Relaxed structures from a DFT study of interstitial H in amorphous InGaZnO4 (cooled at 3 K/ps)

They can include metastable forms and reference structures, such as a clean host or a free molecule. Learned potentials proposed many of the starting structures, and made any amorphous part.

A periodic cell (Ga24HIn24O96Zn24, charge +1), relaxed in HSE06:
169
Lattice="12.899 0 0 0 12.899 0 0 0 12.899" pbc="T T T"
O 11.226 3.429 0.031
O 5.227 3.76 0.246
O 5.474 6.593 0.215
O 1.769 2.908 0.305
O 7.853 4.565 0.289
O 2.29 7.78 0.519
O 8.083 8.213 0.473
O 10.998 8.597 0.505
O 0.23 5.281 0.803
O 8.663 11.013 0.791
Ga 9.627 7.374 0.852
Zn 2.054 0.942 1.042
Ga 5.155 1.104 1.084
O 6.889 1.608 1.109
Ga 6.242 5.097 1.052
O 3.329 10.302 1.09
Zn 3.537 3.514 1.183
In 4.403 8.356 1.157
Zn 1.493 9.605 1.18
In 8.433 0.174 1.364
In 12.86 3.313 1.43
In 9.76 4.377 1.374
Zn 10.379 10.189 1.391
O 5.25 12.18 1.606
Ga 11.571 0.197 1.727
In 1.775 6.213 1.795
Zn 7.589 9.533 1.929
O 3.704 1.733 1.991
O 0.158 1.295 2.076
O 10.091 1.115 2.279
O 9.563 6.391 2.423
Ga 3.646 11.508 2.395
O 2.96 4.721 2.48
O 11.318 11.446 2.502
O 5.808 9.104 2.592
O 2.157 12.517 2.677
O 11.394 3.986 2.786
O 6.108 5.447 2.824
O 3.41 7.393 2.854
O 8.628 3.66 2.971
O 9.304 9.413 2.982
O 1.239 9.613 3.074
O 7.979 12.087 3.302
O 0.752 6.779 3.506
Zn 6.081 12.521 3.496
Ga 1.081 0.778 3.669
Zn 10.127 2.445 3.743
Zn 12.024 5.567 3.686
O 5.653 1.466 3.816
In 7.955 5.5 3.771
Zn 7.186 2.587 3.929
In 4.191 5.665 3.869
Zn 9.977 7.919 3.957
Ga 2.021 8.169 3.989
In 9.811 11.237 4.018
O 4.532 11.296 4.045
O 1.974 2.272 4.088
Ga 3.887 2.008 4.174
Ga 5.066 9.418 4.234
In 0.208 10.498 4.608
O 12.762 12.636 4.556
O 4.097 3.71 4.903
H 7.51 11.935 4.921
O 11.285 6.886 4.987
O 8.454 7.034 5.038
O 3.472 8.897 4.951
O 8.673 1.969 5.092
O 11.147 9.946 5.061
O 11.421 2.136 5.246
O 7.229 4.155 5.238
O 0.028 4.581 5.334
Zn 1.939 3.808 5.394
O 6.371 9.283 5.496
O 5.191 6.301 5.585
Zn 3.347 11.946 5.553
O 2.368 5.815 5.681
O 0.975 8.564 5.692
O 3.57 0.909 5.762
O 7.177 12.246 5.795
O 10.019 12.471 5.793
Ga 11.669 0.443 5.872
Zn 5.559 4.252 6.033
In 0.361 6.597 5.957
Zn 6.735 7.427 6.012
O 1.576 11.182 6.104
Ga 8.517 0.584 6.24
Ga 11.702 3.619 6.237
Zn 9.856 6.529 6.331
Zn 8.454 3.457 6.536
O 10.131 4.6 6.522
In 2.614 9.353 6.831
Zn 11.022 9.445 6.869
In 6.249 10.732 6.938
O 4.171 10.882 6.976
O 1.856 2.944 7.224
In 3.719 6.022 7.203
Ga 3.054 1.565 7.42
O 12.489 0.483 7.49
O 7.895 1.532 7.678
O 7.377 6.996 7.792
O 10.263 7.892 7.787
O 5.283 4.715 7.853
O 3.554 7.89 7.947
O 0.009 6.229 8.005
In 0.788 11.802 8.04
O 11.948 3.399 8.084
O 11.86 10.615 8.07
O 7.774 10.194 8.209
O 4.578 2.112 8.324
O 8.401 4.111 8.481
Zn 10.393 4.585 8.54
O 2.665 0.133 8.648
Zn 6.159 1.068 8.647
In 0.955 4.373 8.575
O 2.175 10.358 8.742
O 5.774 12.087 8.679
Ga 3.949 11.353 8.826
Zn 11.79 1.581 8.897
O 2.926 4.988 8.904
In 8.496 8.301 8.866
In 6.745 5.517 9.121
Zn 11.721 7.244 9.188
Ga 4.283 3.695 9.256
Ga 8.501 2.482 9.358
O 5.081 9.785 9.367
Ga 4.207 8.204 9.626
O 9.956 1.391 9.651
Ga 6.725 10.609 9.732
Ga 11.287 10.703 9.806
O 10.752 5.635 10.105
O 7.149 1.606 10.297
O 5.331 6.943 10.301
O 11.393 8.896 10.329
O 0.071 11.571 10.279
O 5.702 4.166 10.434
O 3.088 2.753 10.537
O 0.509 4.253 10.626
O 8.003 6.483 10.562
O 7.789 9.169 10.603
O 9.806 11.383 10.585
Zn 8.494 0.027 10.743
O 12.474 1.551 10.694
O 2.722 8.394 10.719
In 3.171 0.729 10.825
In 1.84 10.319 10.847
O 3.585 11.514 10.761
O 8.989 3.492 11.057
Ga 9.184 5.302 11.221
O 6.975 11.623 11.256
O 0.159 7.093 11.459
Ga 0.029 0.028 11.579
Ga 1.976 3.772 11.573
Zn 4.73 5.389 11.619
In 10.612 1.862 11.688
Ga 1.997 7.069 11.732
In 6.71 7.797 11.803
In 12.081 5.242 11.859
O 2.8 5.423 11.931
Zn 8.618 10.445 11.863
Ga 12.16 8.632 11.983
O 1.73 0.085 12.227
In 7.153 2.723 12.155
O 4.705 0.586 12.251
O 8.844 1.056 12.391
O 0.548 9.875 12.421
In 5.108 11.369 12.367
O 5.436 9.343 12.505
O 10.176 5.929 12.691
O 11.575 0.094 12.805

A periodic cell (Ga24HIn24O96Zn24, charge -1), relaxed in r2SCAN:
169
Lattice="12.899 0 0 0 12.899 0 0 0 12.899" pbc="T T T"
O 7.845 4.681 0.135
O 5.462 6.638 0.221
O 1.793 2.89 0.257
O 5.23 3.859 0.255
O 8.089 8.157 0.52
O 11.026 8.599 0.507
O 2.243 7.795 0.574
O 8.704 10.979 0.737
O 0.26 5.272 0.779
Ga 9.666 7.367 0.894
Zn 2.097 0.917 1.04
O 6.898 1.668 1.013
Zn 3.531 3.566 1.135
Ga 6.298 5.172 1.063
O 3.334 10.331 1.094
In 4.41 8.386 1.155
Zn 1.493 9.647 1.2
In 8.42 0.191 1.314
Ga 5.206 1.097 1.282
In 9.738 4.303 1.289
In 12.891 3.294 1.403
Zn 10.402 10.192 1.391
O 5.303 12.152 1.602
Ga 11.591 0.16 1.717
In 1.696 6.246 1.898
Zn 7.593 9.58 1.895
O 0.205 1.243 2.034
O 3.666 1.806 1.998
O 10.121 1.099 2.233
O 9.671 6.35 2.43
Ga 3.734 11.51 2.428
O 2.952 4.744 2.47
O 11.36 11.414 2.521
O 5.831 9.139 2.586
O 8.471 3.538 2.734
O 11.345 3.822 2.691
O 2.249 12.552 2.73
O 6.209 5.499 2.84
O 3.484 7.426 2.858
O 9.294 9.415 2.956
O 1.339 9.733 3.099
O 8.017 12.107 3.15
O 5.623 1.41 3.61
O 0.829 6.942 3.617
Ga 1.08 0.769 3.673
Zn 10.072 2.438 3.689
Zn 7.133 2.564 3.827
In 8.113 5.402 3.815
In 4.262 5.663 3.826
Zn 11.316 5.31 3.935
Zn 6.287 12.484 3.935
Zn 9.957 8.009 4.034
Ga 2.103 8.259 3.99
In 9.74 11.267 4.008
Ga 3.862 2.012 4.089
O 1.928 2.302 4.076
O 4.579 11.289 4.089
Ga 5.113 9.419 4.247
H 9.813 4.701 4.483
In 0.187 10.516 4.624
O 12.728 12.663 4.56
O 4.143 3.696 4.835
O 8.621 1.937 4.976
O 3.527 8.882 5.009
O 11.108 9.936 5.035
O 11.23 6.949 5.051
O 8.437 7.079 5.05
O 7.199 4.087 5.224
O 11.325 2.148 5.297
O 12.808 4.572 5.281
Zn 1.87 3.812 5.351
O 6.402 9.277 5.518
Zn 3.374 11.96 5.549
O 5.184 6.291 5.601
O 3.59 0.934 5.711
O 2.335 5.735 5.703
O 0.957 8.643 5.743
In 0.347 6.617 5.795
O 6.956 12.394 5.788
O 9.966 12.455 5.797
Ga 11.604 0.448 5.881
Zn 5.547 4.219 6.044
Zn 6.732 7.418 5.998
Ga 8.398 0.545 6.122
O 1.599 11.238 6.101
Ga 11.654 3.618 6.301
Zn 9.775 6.516 6.38
Zn 8.452 3.42 6.518
O 10.11 4.611 6.712
Zn 11.073 9.384 6.834
In 2.611 9.378 6.864
In 6.298 10.813 6.893
O 4.185 10.897 6.989
O 1.854 2.953 7.187
In 3.708 6.026 7.195
Ga 3.06 1.578 7.38
O 12.471 0.485 7.482
O 7.927 1.594 7.603
O 7.411 6.997 7.774
O 10.278 7.894 7.801
O 5.291 4.718 7.861
O 0.024 6.261 7.935
O 3.536 7.887 7.978
O 11.907 10.585 8.023
In 0.816 11.831 8.039
O 11.969 3.401 8.135
O 7.782 10.215 8.214
O 4.597 2.127 8.272
Zn 6.191 1.075 8.524
O 8.336 4.125 8.502
In 0.962 4.42 8.528
O 2.673 0.16 8.63
Zn 10.367 4.592 8.638
O 5.781 12.11 8.711
O 2.203 10.377 8.777
Ga 3.976 11.37 8.832
Zn 11.808 1.583 8.895
O 2.943 4.994 8.92
In 8.515 8.318 8.875
In 6.763 5.527 9.119
Zn 11.739 7.229 9.149
Ga 4.301 3.693 9.245
Ga 8.498 2.486 9.331
O 5.085 9.784 9.389
O 9.963 1.392 9.613
Ga 4.213 8.204 9.649
Ga 6.723 10.626 9.731
Ga 11.308 10.694 9.753
O 10.734 5.665 10.142
O 7.131 1.584 10.23
O 5.341 6.926 10.304
O 11.397 8.895 10.312
O 0.086 11.568 10.257
O 3.113 2.77 10.52
O 5.726 4.134 10.463
O 9.822 11.398 10.506
O 0.52 4.275 10.592
O 8.02 6.52 10.554
O 7.807 9.197 10.616
Zn 8.479 0.031 10.683
O 12.503 1.539 10.688
O 2.761 8.416 10.789
O 3.638 11.553 10.773
In 3.216 0.753 10.867
In 1.882 10.358 10.892
O 8.977 3.473 11.046
Ga 9.111 5.291 11.302
O 6.994 11.647 11.255
O 0.176 7.11 11.443
Ga 1.982 3.796 11.542
Ga 0.041 0.009 11.576
Zn 4.747 5.4 11.636
In 10.608 1.836 11.663
In 12.079 5.251 11.838
Ga 2.002 7.081 11.784
In 6.735 7.819 11.819
Zn 8.676 10.479 11.82
O 2.82 5.436 11.924
Ga 12.171 8.647 11.971
In 6.998 2.762 12.058
O 1.745 0.036 12.236
O 4.7 0.678 12.349
O 8.856 1 12.334
O 0.545 9.907 12.44
In 5.153 11.436 12.415
O 5.464 9.38 12.507
O 10.198 5.927 12.704
O 11.578 0.04 12.787
O 11.262 3.417 12.857

A periodic cell (Ga24HIn24O96Zn24, charge -1), relaxed in HSE06:
169
Lattice="12.899 0 0 0 12.899 0 0 0 12.899" pbc="T T T"
O 5.249 3.864 0.249
O 7.859 4.678 0.15
O 5.48 6.642 0.229
O 1.786 2.909 0.261
O 8.1 8.176 0.49
O 11.018 8.609 0.5
O 2.261 7.773 0.584
O 8.699 10.988 0.729
O 0.266 5.268 0.786
Ga 9.663 7.372 0.874
Zn 2.095 0.937 1.038
O 6.896 1.648 0.971
Zn 3.541 3.559 1.133
Ga 6.309 5.174 1.062
O 3.341 10.3 1.144
Ga 5.2 1.083 1.193
In 4.424 8.384 1.172
Zn 1.507 9.633 1.206
In 8.43 0.195 1.311
In 9.738 4.311 1.294
In 12.873 3.296 1.381
Zn 10.392 10.201 1.397
O 5.291 12.152 1.55
Ga 11.587 0.182 1.716
In 1.705 6.235 1.902
Zn 7.603 9.582 1.888
O 0.202 1.262 2.041
O 3.698 1.794 1.967
O 10.119 1.125 2.216
O 2.995 4.77 2.448
O 9.65 6.377 2.423
Ga 3.751 11.528 2.42
O 11.331 11.446 2.516
O 5.843 9.139 2.591
O 8.472 3.547 2.734
O 11.343 3.838 2.669
O 2.258 12.556 2.717
O 6.229 5.499 2.837
O 3.499 7.432 2.871
O 9.295 9.433 2.971
O 1.281 9.704 3.104
O 8.036 12.133 3.149
O 0.863 6.91 3.629
Ga 1.096 0.772 3.661
O 5.628 1.425 3.655
Zn 10.068 2.446 3.692
In 8.121 5.393 3.821
In 4.294 5.668 3.805
Zn 7.136 2.581 3.851
Zn 11.347 5.308 3.938
Zn 6.308 12.509 3.948
Zn 9.925 7.967 3.993
Ga 2.099 8.261 3.988
In 9.748 11.276 4.008
Ga 3.881 2.015 4.11
O 1.956 2.294 4.072
O 4.598 11.31 4.077
Ga 5.112 9.436 4.239
H 9.82 4.705 4.484
In 0.197 10.514 4.643
O 12.757 12.668 4.564
O 4.142 3.711 4.83
O 8.624 1.952 5
O 11.243 6.965 5.037
O 3.514 8.929 4.987
O 8.43 7.063 5.055
O 11.124 9.984 5.054
O 7.2 4.104 5.237
O 11.329 2.151 5.303
O 12.798 4.573 5.284
Zn 1.873 3.802 5.367
O 6.379 9.278 5.525
O 5.156 6.296 5.596
Zn 3.382 11.954 5.552
O 3.58 0.932 5.727
O 0.973 8.628 5.748
O 2.302 5.715 5.772
In 0.349 6.613 5.805
O 6.985 12.38 5.796
O 9.974 12.476 5.783
Ga 11.619 0.451 5.87
Zn 5.54 4.243 6.042
Zn 6.72 7.416 5.998
Ga 8.408 0.552 6.133
O 1.601 11.227 6.108
Ga 11.649 3.622 6.304
Zn 9.804 6.52 6.361
Zn 8.454 3.43 6.527
O 10.114 4.619 6.723
Zn 11.052 9.41 6.842
In 2.62 9.371 6.857
In 6.29 10.819 6.885
O 4.186 10.89 6.993
O 1.844 2.942 7.204
In 3.701 6.023 7.209
Ga 3.055 1.575 7.392
O 12.466 0.464 7.481
O 7.924 1.583 7.617
O 7.364 6.999 7.791
O 10.251 7.91 7.803
O 5.28 4.725 7.866
O 0.003 6.252 7.938
O 3.538 7.885 7.974
O 11.908 10.584 8.042
In 0.81 11.817 8.033
O 11.972 3.399 8.131
O 7.758 10.208 8.203
O 4.589 2.126 8.281
Zn 6.184 1.07 8.545
O 8.338 4.119 8.513
In 0.957 4.426 8.529
O 2.67 0.151 8.637
Zn 10.372 4.574 8.65
O 5.767 12.101 8.711
In 8.479 8.318 8.849
O 2.193 10.371 8.763
Ga 3.966 11.36 8.833
Zn 11.807 1.578 8.888
O 2.934 4.98 8.918
In 6.756 5.518 9.127
Zn 11.717 7.229 9.149
Ga 4.292 3.69 9.249
Ga 8.491 2.479 9.337
O 5.068 9.782 9.401
O 9.964 1.409 9.62
Ga 4.204 8.197 9.649
Ga 6.709 10.615 9.719
Ga 11.317 10.688 9.769
O 7.134 1.587 10.246
O 10.732 5.658 10.154
O 5.334 6.932 10.313
O 11.429 8.894 10.321
O 0.092 11.563 10.268
O 3.107 2.757 10.525
O 5.717 4.137 10.456
O 9.822 11.38 10.505
O 0.52 4.28 10.593
O 8.001 6.498 10.566
O 7.793 9.179 10.594
Zn 8.482 0.025 10.698
O 12.49 1.53 10.684
In 3.2 0.741 10.847
O 2.74 8.397 10.773
O 3.606 11.535 10.774
In 1.869 10.33 10.865
O 8.961 3.473 11.056
O 6.99 11.628 11.238
Ga 9.114 5.289 11.305
Ga 1.982 3.794 11.536
O 0.178 7.1 11.476
Ga 0.048 0.013 11.574
Zn 4.751 5.404 11.644
In 10.614 1.834 11.662
In 12.084 5.251 11.844
Ga 2.004 7.073 11.795
In 6.726 7.821 11.813
Zn 8.663 10.462 11.811
O 2.821 5.43 11.912
Ga 12.182 8.642 11.983
In 7.013 2.782 12.055
O 1.746 0.072 12.229
O 4.705 0.65 12.287
O 8.887 0.984 12.338
O 0.569 9.887 12.434
In 5.151 11.419 12.381
O 5.45 9.373 12.507
O 10.201 5.923 12.709
O 11.601 0.055 12.793
O 11.253 3.422 12.847

A periodic cell (Ga24HIn24O96Zn24, charge -1), relaxed in r2SCAN:
169
Lattice="12.899 0 0 0 12.899 0 0 0 12.899" pbc="T T T"
O 11.233 3.427 0.042
O 5.168 3.805 0.207
O 1.777 2.877 0.304
O 5.407 6.598 0.311
O 7.804 4.409 0.486
O 2.267 7.81 0.521
O 8.111 8.345 0.512
O 11.018 8.591 0.53
O 8.723 11.036 0.734
O 0.216 5.273 0.814
Ga 9.602 7.39 0.856
Zn 2.065 0.901 1.054
O 6.888 1.655 1.119
Ga 6.204 5.081 1.1
O 3.308 10.311 1.137
Ga 5.192 1.057 1.197
Zn 3.531 3.493 1.175
In 4.379 8.369 1.175
Zn 1.473 9.637 1.185
In 8.419 0.195 1.341
In 12.878 3.295 1.45
In 9.744 4.362 1.368
Zn 10.387 10.196 1.397
O 5.292 12.126 1.582
Ga 11.56 0.184 1.727
In 1.768 6.218 1.781
O 3.686 1.721 2.021
Zn 7.576 9.682 1.951
O 0.174 1.259 2.069
O 10.107 1.158 2.254
O 9.539 6.39 2.423
Ga 3.719 11.535 2.421
O 2.902 4.675 2.481
O 11.326 11.441 2.53
O 5.804 9.135 2.584
O 2.174 12.495 2.719
O 11.404 3.973 2.792
O 6.074 5.405 2.878
O 3.38 7.38 2.858
O 8.677 3.652 3.042
O 9.286 9.419 2.98
O 1.196 9.6 3.066
O 7.993 12.067 3.153
O 0.748 6.766 3.516
Ga 1.07 0.759 3.688
O 5.65 1.447 3.746
Zn 12.019 5.556 3.66
Zn 10.12 2.425 3.764
In 7.956 5.497 3.793
Zn 7.184 2.575 3.869
In 4.133 5.635 3.875
Zn 9.974 7.953 3.961
Ga 2.01 8.181 3.986
In 9.72 11.252 4.035
Zn 6.285 12.51 3.968
Ga 3.874 1.978 4.143
O 1.943 2.27 4.092
O 4.551 11.336 4.088
Ga 5.067 9.468 4.228
In 0.167 10.521 4.587
O 12.72 12.654 4.577
O 4.071 3.67 4.902
O 11.288 6.885 4.93
O 3.471 8.911 4.944
O 11.109 9.926 5.029
O 8.627 1.889 5.071
O 8.445 7.045 5.072
O 7.223 4.119 5.228
O 11.381 2.142 5.274
O 0.02 4.567 5.336
Zn 1.922 3.787 5.402
O 6.397 9.329 5.448
O 5.171 6.266 5.555
Zn 3.338 11.941 5.569
O 2.374 5.795 5.663
O 0.964 8.574 5.682
O 3.563 0.908 5.76
O 6.975 12.323 5.79
O 9.978 12.433 5.823
Ga 11.603 0.441 5.9
In 0.363 6.595 5.934
Zn 6.663 7.465 5.92
Zn 5.553 4.206 6.001
O 1.559 11.191 6.101
Ga 8.387 0.475 6.206
Ga 11.68 3.632 6.264
Zn 9.907 6.525 6.294
Zn 8.463 3.351 6.48
O 10.105 4.61 6.495
In 2.603 9.352 6.841
Zn 11.022 9.462 6.843
In 6.275 10.781 6.917
O 4.163 10.87 6.991
O 1.843 2.942 7.234
In 3.74 6.015 7.196
Ga 3.047 1.562 7.426
O 12.464 0.509 7.5
O 7.906 1.433 7.707
O 10.266 7.908 7.695
O 5.277 4.657 7.82
O 6.858 7.282 7.79
O 0.028 6.268 7.99
O 3.51 7.868 7.973
O 11.91 3.444 8.108
O 11.853 10.624 8.055
In 0.782 11.826 8.052
O 7.81 10.27 8.221
O 4.576 2.079 8.343
O 8.339 4.006 8.347
Zn 6.174 1.031 8.614
In 0.936 4.397 8.588
Zn 10.247 4.652 8.555
O 2.635 0.137 8.653
In 8.41 8.29 8.709
O 5.745 12.072 8.745
O 2.166 10.355 8.754
Ga 3.957 11.326 8.844
Zn 11.785 1.629 8.901
O 2.941 4.985 8.914
In 6.755 5.55 9.012
Zn 11.657 7.215 9.165
Ga 4.309 3.685 9.26
Ga 8.475 2.469 9.351
O 5.08 9.761 9.384
O 8.577 6.39 9.591
Ga 4.262 8.157 9.624
O 9.966 1.423 9.675
Ga 6.728 10.574 9.75
Ga 11.271 10.69 9.796
O 10.908 5.575 10.117
O 7.137 1.575 10.302
O 5.384 6.905 10.346
O 11.402 8.882 10.319
O 0.061 11.569 10.272
O 5.752 4.179 10.407
O 3.132 2.763 10.558
O 0.544 4.245 10.643
O 7.772 9.084 10.588
O 9.794 11.368 10.588
O 12.501 1.56 10.69
O 2.769 8.385 10.728
Zn 8.476 0.004 10.765
In 3.198 0.731 10.846
O 3.593 11.514 10.777
In 1.848 10.307 10.86
O 8.916 3.62 11.009
Ga 9.119 5.485 11.105
O 6.992 11.586 11.28
O 0.18 7.093 11.483
Ga 0.026 0.024 11.576
Ga 2.006 3.775 11.587
Zn 4.765 5.373 11.637
In 10.612 1.89 11.681
Ga 2.014 7.071 11.734
H 7.681 6.158 11.79
In 12.07 5.23 11.864
In 6.708 7.79 11.895
Zn 8.626 10.351 11.851
O 2.823 5.429 11.962
Ga 12.16 8.623 11.986
In 7.13 2.756 12.134
O 1.729 0.056 12.24
O 4.702 0.625 12.308
O 8.834 1.094 12.372
O 0.53 9.898 12.429
In 5.125 11.388 12.396
O 5.405 9.338 12.498
O 10.134 5.959 12.661
O 11.564 0.095 12.797

A periodic cell (Ga24HIn24O96Zn24, charge -1), relaxed in HSE06:
169
Lattice="12.899 0 0 0 12.899 0 0 0 12.899" pbc="T T T"
O 11.228 3.431 0.029
O 5.194 3.808 0.195
O 1.776 2.892 0.298
O 5.413 6.605 0.316
O 7.822 4.388 0.511
O 2.277 7.785 0.526
O 8.119 8.358 0.492
O 11.009 8.6 0.519
O 8.713 11.044 0.736
O 0.234 5.266 0.795
Ga 9.6 7.392 0.834
Zn 2.069 0.921 1.051
Ga 5.185 1.038 1.137
O 6.885 1.616 1.095
Ga 6.218 5.086 1.085
Zn 3.547 3.491 1.16
In 4.385 8.366 1.19
Zn 1.475 9.618 1.198
O 3.302 10.268 1.197
In 8.431 0.192 1.346
In 12.869 3.299 1.42
In 9.755 4.371 1.379
Zn 10.375 10.2 1.405
O 5.268 12.115 1.53
Ga 11.56 0.201 1.727
In 1.768 6.211 1.786
Zn 7.581 9.666 1.948
O 3.712 1.719 1.99
O 0.172 1.277 2.071
O 10.108 1.175 2.242
O 9.522 6.404 2.407
Ga 3.726 11.54 2.416
O 2.939 4.698 2.453
O 11.3 11.468 2.526
O 5.809 9.126 2.594
O 2.187 12.507 2.707
O 11.416 3.99 2.766
O 6.086 5.407 2.864
O 3.378 7.383 2.87
O 9.288 9.434 2.996
O 8.692 3.665 3.055
O 1.144 9.582 3.078
O 8.016 12.099 3.168
O 0.761 6.755 3.512
Ga 1.082 0.761 3.674
Zn 12.036 5.553 3.67
O 5.655 1.458 3.774
Zn 10.116 2.419 3.77
In 7.949 5.49 3.785
Zn 7.189 2.586 3.9
In 4.148 5.639 3.854
Zn 9.948 7.921 3.931
Ga 2.002 8.185 3.985
In 9.73 11.262 4.038
Zn 6.304 12.529 3.99
O 1.966 2.261 4.087
O 4.568 11.353 4.077
Ga 3.886 1.981 4.158
Ga 5.063 9.482 4.224
In 0.174 10.518 4.611
O 12.746 12.658 4.58
O 4.072 3.683 4.888
O 11.292 6.894 4.927
O 3.454 8.954 4.925
O 8.629 1.906 5.102
O 8.439 7.03 5.053
O 11.122 9.971 5.054
O 7.222 4.136 5.235
O 11.383 2.145 5.279
O 0.015 4.569 5.338
Zn 1.927 3.782 5.409
O 5.149 6.279 5.54
O 6.371 9.331 5.461
Zn 3.348 11.936 5.573
O 2.359 5.788 5.685
O 0.98 8.556 5.692
O 3.556 0.906 5.767
O 6.999 12.317 5.807
O 9.984 12.456 5.812
Ga 11.618 0.443 5.891
In 0.366 6.59 5.941
Zn 6.657 7.466 5.915
Zn 5.545 4.232 5.992
O 1.56 11.181 6.11
Ga 8.396 0.486 6.225
Ga 11.681 3.636 6.265
Zn 9.908 6.535 6.284
Zn 8.467 3.379 6.49
O 10.117 4.62 6.512
In 2.614 9.349 6.835
Zn 10.997 9.481 6.859
In 6.273 10.788 6.917
O 4.167 10.865 6.996
O 1.837 2.932 7.239
In 3.729 6.019 7.191
Ga 3.046 1.558 7.432
O 12.461 0.487 7.5
O 7.907 1.42 7.732
O 10.241 7.916 7.702
O 5.263 4.676 7.809
O 6.888 7.244 7.773
O 0.012 6.253 7.984
O 3.517 7.869 7.965
In 0.78 11.813 8.05
O 11.919 3.433 8.103
O 11.854 10.624 8.072
O 7.784 10.241 8.216
O 4.574 2.085 8.337
O 8.351 4.004 8.363
Zn 6.168 1.028 8.638
In 0.934 4.396 8.584
Zn 10.267 4.623 8.568
O 2.637 0.131 8.656
In 8.39 8.272 8.718
O 2.16 10.352 8.744
O 5.737 12.065 8.746
Ga 3.95 11.322 8.847
Zn 11.784 1.616 8.899
O 2.926 4.978 8.892
In 6.741 5.544 9.015
Ga 4.294 3.689 9.246
Zn 11.645 7.215 9.162
Ga 8.468 2.468 9.363
O 5.062 9.763 9.399
O 8.53 6.399 9.643
Ga 4.248 8.157 9.625
O 9.966 1.44 9.689
Ga 6.718 10.56 9.742
Ga 11.281 10.687 9.811
O 10.89 5.58 10.122
O 7.139 1.583 10.325
O 5.381 6.923 10.348
O 11.422 8.884 10.326
O 0.069 11.561 10.284
O 5.725 4.198 10.377
O 3.114 2.752 10.543
O 0.537 4.246 10.635
O 7.757 9.08 10.584
O 9.8 11.36 10.591
O 12.492 1.548 10.689
O 2.747 8.369 10.715
Zn 8.482 0.004 10.775
In 3.186 0.726 10.835
In 1.842 10.286 10.842
O 3.568 11.504 10.779
O 8.902 3.621 11.02
Ga 9.107 5.478 11.119
O 6.991 11.578 11.263
O 0.178 7.086 11.5
Ga 0.035 0.024 11.576
Ga 2.002 3.774 11.573
Zn 4.77 5.378 11.633
In 10.625 1.881 11.685
Ga 2.011 7.061 11.741
H 7.658 6.152 11.838
Zn 8.619 10.349 11.848
In 12.068 5.231 11.856
O 2.824 5.422 11.931
In 6.699 7.795 11.892
Ga 12.168 8.619 11.992
O 1.732 0.083 12.234
In 7.173 2.741 12.159
O 4.707 0.607 12.259
O 8.857 1.09 12.382
O 0.552 9.877 12.424
In 5.13 11.38 12.361
O 5.396 9.339 12.509
O 10.136 5.954 12.662
O 11.583 0.104 12.802
